Relaxed structures: P4/mmm BaNb7O9(001) on Pmna PdP2O6(010)

3 cells of BaNb7O9(001) on 1 of PdP2O6(010), with [100] along [001]; the film is strained by −0.2% and −1.0% in the plane and +0.5% along its normal. The learned potential PET-MAD placed the film on the substrate, for up to three pairs of terminations. DFT then relaxed up to 6 Å on each side of the interface, with the rest of the substrate held and the rest of the film rigid, and the same atoms of each slab alone.

The interface (3 Ba, 21 Nb, 87 O, 20 P and 10 Pd atoms), relaxed in r2SCAN+rVV10:
141
Lattice="4.148 0 0 0 12.543 0 0 0 50.4" pbc="T T F"
O 3.577 1.114 6.741
O 2.644 5.205 6.814
O 1.051 3.144 6.877
P 0.037 2.129 7.591
P 2.053 4.141 7.622
O 3.125 3.135 8.257
O 0.863 1.599 8.799
O 1.225 4.637 8.843
Pd 2.007 6.159 9.744
Pd 0.08 0.106 9.751
O 2.776 7.687 10.881
O 3.44 11.132 10.889
O 3.34 1.437 10.985
O 2.895 4.84 11.002
O 1.038 3.137 11.317
O 1.035 9.409 11.284
P 4.144 2.166 12.021
P 2.08 4.105 12.025
P 2.069 8.413 11.979
P 0.002 10.401 11.982
O 3.108 9.408 12.675
O 3.111 3.134 12.756
O 0.767 1.421 13.059
O 1.307 4.851 13.059
O 1.307 7.692 13.059
O 0.767 11.122 13.059
Pd 0 0 14.236
Pd 2.074 6.271 14.236
O 3.381 1.421 15.414
O 2.841 4.851 15.414
O 2.841 7.692 15.414
O 3.381 11.122 15.414
O 1.037 3.136 15.761
O 1.037 9.407 15.761
P 0 2.156 16.465
P 2.074 4.116 16.465
P 2.074 8.427 16.465
P 0 10.387 16.465
O 3.111 3.136 17.168
O 3.111 9.407 17.168
O 0.767 1.421 17.515
O 1.307 4.851 17.515
O 1.307 7.692 17.515
O 0.767 11.122 17.515
Pd 0 0 18.692
Pd 2.074 6.271 18.692
O 3.381 1.421 19.87
O 2.841 4.851 19.87
O 2.841 7.692 19.87
O 3.381 11.122 19.87
O 1.037 3.136 20.217
O 1.037 9.407 20.217
P 0 2.156 20.921
P 2.074 4.116 20.921
P 2.074 8.427 20.921
P 0 10.387 20.921
O 3.111 3.136 21.624
O 3.111 9.407 21.624
O 0.767 1.421 21.971
O 1.307 4.851 21.971
O 1.307 7.692 21.971
O 0.767 11.122 21.971
Pd 0 0 23.148
Pd 2.074 6.271 23.148
O 2.841 7.683 24.321
O 3.374 11.137 24.324
O 3.398 1.403 24.364
O 2.822 4.871 24.369
O 1.032 9.41 24.614
O 1.038 3.135 24.696
P 0.006 2.153 25.414
P 2.067 4.117 25.417
P 2.057 8.434 25.358
P 0.006 10.383 25.361
O 3.111 3.134 26.116
O 3.105 9.408 26.064
O 1.27 7.728 26.414
O 0.788 11.085 26.423
O 0.743 1.46 26.517
O 1.329 4.804 26.522
Pd 4.076 12.536 27.647
Pd 2.115 6.283 27.654
O 2.848 7.742 28.89
O 3.31 11.096 28.887
O 1 9.416 29.286
P 2.038 8.408 29.944
P 4.114 10.429 29.947
O 3.073 9.419 30.714
O 1.428 7.588 31.033
O 0.577 11.242 31.038
Ba 3.526 7.335 32.865
Ba 2.627 11.436 32.907
O 0.997 1.163 33.276
Ba 3.023 3.125 33.252
O 0.915 5.086 33.27
O 0.938 9.416 33.324
O 3.023 1.049 35.222
O 3.032 5.193 35.222
O 0.932 7.299 35.228
O 3.022 9.398 35.239
O 0.966 11.495 35.232
Nb 0.943 1.022 35.253
O 0.951 3.124 35.253
Nb 0.964 5.227 35.257
Nb 0.949 9.397 35.263
Nb 3.022 1.035 37.316
Nb 0.952 3.123 37.337
Nb 3.028 5.215 37.314
Nb 0.951 7.302 37.34
Nb 3.025 9.397 37.32
Nb 0.951 11.488 37.342
O 3.026 3.124 37.374
O 3.025 7.304 37.381
O 3.025 11.488 37.382
Nb 0.953 1.035 39.424
Nb 0.953 5.216 39.424
Nb 0.953 9.397 39.424
O 3.025 1.032 39.459
O 0.947 3.127 39.457
O 3.025 5.213 39.459
O 0.947 7.308 39.457
O 3.025 9.394 39.459
O 0.947 11.489 39.457
O 3.026 3.126 41.48
O 3.026 7.307 41.48
O 3.026 11.488 41.48
Nb 3.025 1.035 41.65
Nb 3.025 5.216 41.65
Nb 3.025 9.397 41.65
Nb 0.953 3.114 41.653
Nb 0.953 7.295 41.653
Nb 0.953 11.476 41.653
Nb 0.954 1.041 43.557
Nb 0.954 5.222 43.557
Nb 0.954 9.403 43.557
O 3.024 1.035 43.688
O 0.949 3.127 43.686
O 3.024 5.216 43.688
O 0.949 7.308 43.686
O 3.024 9.397 43.688
O 0.949 11.489 43.686

The strained slab of P4/mmm BaNb7O9(001) alone (3 Ba, 21 Nb and 27 O atoms), relaxed in r2SCAN+rVV10:
51
Lattice="4.148 0 0 0 12.543 0 0 0 24" pbc="T T F"
O 0.936 1.031 6.771
O 0.936 5.212 6.771
O 0.936 9.393 6.771
Ba 3.009 3.119 6.898
Ba 3.009 7.3 6.898
Ba 3.009 11.481 6.898
Nb 0.935 1.03 8.829
O 3.009 1.03 8.75
O 0.935 3.12 8.758
Nb 0.935 5.211 8.829
O 3.009 5.21 8.75
O 0.935 7.301 8.758
Nb 0.935 9.392 8.829
O 3.009 9.392 8.75
O 0.935 11.482 8.758
Nb 3.009 1.029 10.854
Nb 0.935 3.12 10.878
O 3.009 3.12 10.901
Nb 3.009 5.21 10.854
Nb 0.935 7.301 10.878
O 3.009 7.301 10.901
Nb 3.009 9.391 10.854
Nb 0.935 11.481 10.878
O 3.009 11.482 10.901
Nb 0.937 1.031 12.951
O 3.009 1.028 12.985
O 0.931 3.123 12.984
Nb 0.937 5.212 12.951
O 3.009 5.209 12.985
O 0.931 7.304 12.984
Nb 0.937 9.393 12.951
O 3.009 9.39 12.985
O 0.931 11.485 12.984
O 3.011 3.122 15.006
O 3.011 7.303 15.006
O 3.011 11.484 15.006
Nb 3.01 1.031 15.176
Nb 0.937 3.11 15.179
Nb 3.01 5.212 15.176
Nb 0.937 7.291 15.179
Nb 3.01 9.393 15.176
Nb 0.937 11.472 15.179
Nb 0.938 1.037 17.084
Nb 0.938 5.218 17.084
Nb 0.938 9.399 17.084
O 3.008 1.03 17.215
O 0.934 3.123 17.212
O 3.008 5.212 17.215
O 0.934 7.303 17.212
O 3.008 9.393 17.215
O 0.934 11.485 17.212

The interface (3 Ba, 21 Nb, 87 O, 20 P and 10 Pd atoms), relaxed in r2SCAN+rVV10:
141
Lattice="4.148 0 0 0 12.543 0 0 0 50.4" pbc="T T F"
O 3.577 1.114 6.886
O 1.051 3.144 7.021
O 2.644 5.205 6.959
P 0.037 2.129 7.735
P 2.053 4.141 7.766
O 3.125 3.135 8.402
O 0.863 1.599 8.943
O 1.225 4.637 8.988
Pd 0.08 0.106 9.895
Pd 2.007 6.159 9.889
O 2.776 7.687 11.026
O 3.44 11.132 11.033
O 3.34 1.437 11.13
O 2.895 4.84 11.146
O 1.035 9.409 11.429
O 1.038 3.137 11.461
P 2.069 8.413 12.124
P 0.002 10.401 12.127
P 4.144 2.166 12.166
P 2.08 4.105 12.169
O 3.108 9.408 12.819
O 3.111 3.134 12.9
O 0.767 1.421 13.204
O 1.307 4.851 13.204
O 1.307 7.692 13.204
O 0.767 11.122 13.204
Pd 0 0 14.381
Pd 2.074 6.271 14.381
O 3.381 1.421 15.558
O 2.841 4.851 15.558
O 2.841 7.692 15.558
O 3.381 11.122 15.558
O 1.037 3.136 15.906
O 1.037 9.407 15.906
P 0 2.156 16.609
P 2.074 4.116 16.609
P 2.074 8.427 16.609
P 0 10.387 16.609
O 3.111 3.136 17.312
O 3.111 9.407 17.312
O 0.767 1.421 17.66
O 1.307 4.851 17.66
O 1.307 7.692 17.66
O 0.767 11.122 17.66
Pd 0 0 18.837
Pd 2.074 6.271 18.837
O 3.381 1.421 20.014
O 2.841 4.851 20.014
O 2.841 7.692 20.014
O 3.381 11.122 20.014
O 1.037 3.136 20.362
O 1.037 9.407 20.362
P 0 2.156 21.065
P 2.074 4.116 21.065
P 2.074 8.427 21.065
P 0 10.387 21.065
O 3.111 3.136 21.768
O 3.111 9.407 21.768
O 0.767 1.421 22.116
O 1.307 4.851 22.116
O 1.307 7.692 22.116
O 0.767 11.122 22.116
Pd 0 0 23.293
Pd 2.074 6.271 23.293
O 3.395 1.405 24.503
O 2.828 4.873 24.51
O 2.841 7.689 24.459
O 3.365 11.134 24.461
O 1.04 3.137 24.828
O 1.027 9.412 24.757
P 0.009 2.155 25.547
P 2.054 8.435 25.495
P 4.146 10.384 25.499
P 2.069 4.117 25.552
O 3.099 9.409 26.205
O 3.113 3.135 26.251
O 1.262 7.718 26.541
O 0.751 1.458 26.645
O 0.784 11.096 26.554
O 1.325 4.806 26.653
Pd 2.09 6.291 27.784
Pd 4.082 12.537 27.77
O 2.818 7.737 28.993
O 3.297 11.12 28.98
O 0.98 9.428 29.358
P 2.029 8.44 30.043
P 4.078 10.419 30.039
O 3.052 9.433 30.791
O 1.308 7.61 31.058
O 0.647 11.252 31.054
O 0.96 1.072 33.142
O 3.046 3.16 33.118
O 0.985 5.249 33.141
Nb 0.972 3.162 33.204
O 3.097 7.335 33.162
Nb 1.032 7.354 33.155
O 0.973 9.431 33.182
Nb 0.914 11.508 33.154
O 2.997 11.526 33.161
Nb 3.047 3.159 35.144
Nb 0.96 1.073 35.171
Nb 0.984 5.234 35.172
Nb 3.053 7.339 35.178
Nb 0.972 9.427 35.187
Nb 3.044 11.522 35.177
O 3.035 1.072 35.3
O 3.057 5.247 35.301
O 3.046 9.431 35.311
O 0.968 1.071 37.343
Nb 0.972 3.16 37.344
O 3.046 3.159 37.334
O 0.973 5.249 37.343
Nb 0.98 7.339 37.337
O 3.052 7.335 37.348
Nb 0.964 11.524 37.337
O 3.04 11.528 37.347
O 0.97 9.432 37.352
O 3.047 1.069 39.378
O 3.047 5.25 39.378
O 3.047 9.431 39.378
Nb 0.974 1.068 39.467
Nb 3.047 3.159 39.468
Nb 0.974 5.249 39.467
Nb 3.047 7.34 39.468
Nb 0.974 9.43 39.467
Nb 3.047 11.521 39.468
Nb 0.973 3.163 41.47
Nb 0.973 7.344 41.47
Nb 0.973 11.525 41.47
O 0.971 1.071 41.578
O 3.047 3.165 41.579
O 0.971 5.252 41.578
O 3.047 7.346 41.579
O 0.971 9.433 41.578
O 3.047 11.527 41.579
Ba 3.049 1.073 43.43
Ba 3.049 5.254 43.43
Ba 3.049 9.435 43.43
O 0.967 3.162 43.527
O 0.967 7.343 43.527
O 0.967 11.524 43.527

The strained slab of P4/mmm BaNb7O9(001) alone (3 Ba, 21 Nb and 27 O atoms), relaxed in r2SCAN+rVV10:
51
Lattice="4.148 0 0 0 12.543 0 0 0 24" pbc="T T F"
O 0.973 1.067 6.835
O 3.047 3.157 6.818
O 0.973 5.248 6.835
O 3.047 7.338 6.818
O 0.973 9.429 6.835
O 3.047 11.519 6.818
Nb 0.973 3.157 6.931
Nb 0.973 7.338 6.931
Nb 0.973 11.519 6.931
Nb 3.047 3.156 8.845
Nb 3.047 7.337 8.846
Nb 3.049 11.518 8.846
Nb 0.973 1.064 8.871
Nb 0.973 5.243 8.871
Nb 0.973 9.425 8.871
O 3.047 1.066 8.99
O 3.047 5.247 8.99
O 3.047 9.428 8.991
O 0.972 1.067 11.029
Nb 0.973 3.157 11.038
O 3.047 3.157 11.022
O 0.972 5.248 11.029
Nb 0.973 7.338 11.039
O 3.047 7.338 11.022
O 0.972 9.429 11.029
Nb 0.973 11.519 11.038
O 3.047 11.519 11.022
O 3.047 1.066 13.063
O 3.047 5.247 13.063
O 3.047 9.428 13.063
Nb 0.974 1.065 13.153
Nb 3.047 3.156 13.153
Nb 0.974 5.246 13.153
Nb 3.047 7.337 13.153
Nb 0.974 9.427 13.153
Nb 3.047 11.518 13.153
Nb 0.973 3.16 15.155
Nb 0.973 7.341 15.155
Nb 0.973 11.522 15.155
O 0.971 1.068 15.263
O 3.047 3.162 15.265
O 0.971 5.249 15.263
O 3.047 7.343 15.265
O 0.971 9.43 15.263
O 3.047 11.524 15.265
Ba 3.049 1.07 17.116
Ba 3.049 5.251 17.116
Ba 3.049 9.432 17.116
O 0.967 3.159 17.212
O 0.967 7.34 17.212
O 0.967 11.521 17.212
